Relaxed structures from a DFT study of P on Si's site next to interstitial N in SiC (P63mc); 4H polytype, on the quasi-cubic site of Si

They can include metastable forms, forms that only their symmetry keeps from distorting, and reference structures, such as a clean host or a free molecule. Many lattices were held, and may come from another functional. Learned potentials proposed many of the starting structures, and made any amorphous part.

A supercell with the defect (80 C, 1 N, 1 P and 79 Si atoms, charge +1, net moment 1 μB), relaxed in HSE06:
161
Lattice="-6.1558 10.6622 0 7.6948 -2.6655 -10.0772 -12.3116 -5.3311 0" pbc="T T T"
Si 0.039 -5.323 -10.072
Si -6.217 -0.062 -10.063
Si -3.062 -0.043 -10.067
Si 0.025 -0.037 -10.068
Si -7.704 2.638 -10.059
Si 1.525 2.663 -10.069
Si 3.057 5.322 -10.072
P -4.729 2.482 -9.961
Si -1.451 2.492 -9.96
C -3.075 5.301 -8.268
C -6.155 -5.33 -8.191
C -3.077 -5.335 -8.192
C -7.703 -2.672 -8.189
C -4.619 -2.667 -8.192
C -1.533 -2.673 -8.193
C 1.544 -2.665 -8.188
C 4.619 -2.659 -8.193
C -9.243 -0.005 -8.181
C -6.183 -0.018 -8.183
C -3.072 -0.013 -8.19
C 0.013 -0.014 -8.173
C 3.079 0.001 -8.184
C -4.67 2.6 -8.17
C -10.777 2.664 -8.19
C -7.708 2.657 -8.178
C 1.538 2.66 -8.176
C -6.151 5.325 -8.194
C -0.006 5.33 -8.192
C -1.502 2.622 -8.108
Si -4.619 -6.222 -7.563
Si -6.162 -3.556 -7.566
Si -3.076 -3.557 -7.569
Si 0.005 -3.555 -7.559
Si -4.626 -0.887 -7.575
Si -1.528 -0.901 -7.551
Si 4.616 -0.885 -7.557
Si -7.699 4.44 -7.56
Si -4.62 4.439 -7.586
Si -1.533 4.429 -7.573
Si 1.531 4.437 -7.552
Si -3.074 7.102 -7.577
Si -0.004 7.109 -7.56
Si -7.714 -0.906 -7.546
Si 1.55 -0.895 -7.544
Si -6.213 1.739 -7.515
Si -3.065 1.744 -7.534
Si -9.252 1.771 -7.549
Si 0.031 1.75 -7.507
Si 3.078 1.772 -7.55
C -7.695 -6.219 -5.662
C -9.232 -3.556 -5.653
C -6.156 -3.547 -5.674
C -3.079 -3.546 -5.678
C -10.779 -0.891 -5.657
C -7.702 -0.892 -5.651
C -1.538 -0.886 -5.657
C -4.621 -0.848 -5.702
C -12.314 1.779 -5.662
C -9.243 1.778 -5.653
C -3.085 1.785 -5.659
C -10.774 4.442 -5.668
C -7.698 4.447 -5.668
C -4.617 4.437 -5.689
C -1.544 4.445 -5.675
C -6.156 7.109 -5.666
C -3.077 7.1 -5.677
C 1.546 -0.891 -5.649
C -6.174 1.782 -5.647
C 0.012 1.767 -5.629
Si -6.155 -5.329 -5.06
Si -4.616 -2.614 -5.113
Si -9.235 5.337 -5.056
Si -9.227 -5.329 -5.029
Si -10.766 -2.665 -5.024
Si -7.692 -2.669 -5.033
Si -1.54 -2.665 -5.041
Si -9.24 -0.001 -5.032
Si -6.163 0.009 -5.04
Si -3.078 0.012 -5.046
Si 0.007 -0.006 -5.022
Si -10.779 2.67 -5.034
Si -7.708 2.675 -5.031
Si -4.624 2.671 -5.039
Si -1.535 2.671 -5.041
Si -6.159 5.334 -5.045
Si -3.079 5.328 -5.048
Si -0.004 5.333 -5.043
Si -4.614 7.993 -5.042
Si -1.539 7.996 -5.044
C -4.612 -2.547 -3.269
C -12.315 0.003 -3.152
C -6.161 0.033 -3.16
C -3.07 0.037 -3.163
C -4.622 2.684 -3.154
C -1.536 2.68 -3.153
C -12.288 5.346 -3.159
C -9.252 5.349 -3.156
C -3.085 5.337 -3.157
C -4.616 7.997 -3.151
C -9.214 -5.327 -3.13
C -10.765 -2.664 -3.138
C -7.685 -2.669 -3.132
C -9.234 0.001 -3.142
C 0.007 0 -3.137
C -13.848 2.672 -3.145
C -10.779 2.67 -3.131
C -7.706 2.685 -3.148
C -6.168 5.34 -3.149
C -7.697 8.002 -3.148
Si -10.767 6.36 -2.716
Si -3.066 -1.731 -2.552
Si -10.761 -4.442 -2.515
Si -7.658 -4.45 -2.517
Si -12.307 -1.772 -2.521
Si -9.227 -1.778 -2.514
Si -6.155 -1.735 -2.545
Si -13.855 0.887 -2.526
Si -10.775 0.885 -2.52
Si -7.699 0.907 -2.522
Si -4.615 0.911 -2.525
Si -1.528 0.908 -2.524
Si -15.392 3.552 -2.518
Si -12.31 3.569 -2.524
Si -9.242 3.568 -2.511
Si -6.162 3.565 -2.519
Si -3.077 3.563 -2.523
Si -7.717 6.226 -2.512
Si -4.625 6.222 -2.521
Si -6.155 8.885 -2.517
N -10.805 6.814 -1.074
C -10.75 -4.449 -0.62
C -12.299 -1.778 -0.625
C -9.213 -1.804 -0.621
C -6.184 -1.682 -0.644
C -3.037 -1.675 -0.65
C -13.865 0.861 -0.628
C -10.778 0.867 -0.625
C -7.697 0.888 -0.627
C -4.611 0.915 -0.627
C -1.511 0.921 -0.629
C -15.403 3.54 -0.62
C -12.369 3.5 -0.581
C -9.201 3.464 -0.616
C -6.158 3.558 -0.62
C -3.076 3.556 -0.626
C -13.766 6.157 -0.578
C -7.748 6.204 -0.605
C -4.634 6.216 -0.622
C -6.166 8.877 -0.622
C -10.834 5.698 -0.299
Si -10.764 8.221 -0.079
Si -13.84 -2.651 -0.003
Si -10.766 -2.672 -0.001
Si -12.317 -0.013 -0.003
Si -9.224 -0.015 -0.004
Si -6.165 0.051 0
Si -3.051 0.063 -0.006
Si -4.615 2.679 0
Si -3.096 5.319 -0.002
Si -7.718 8.003 -0.003
Si -6.153 10.659 -0.003
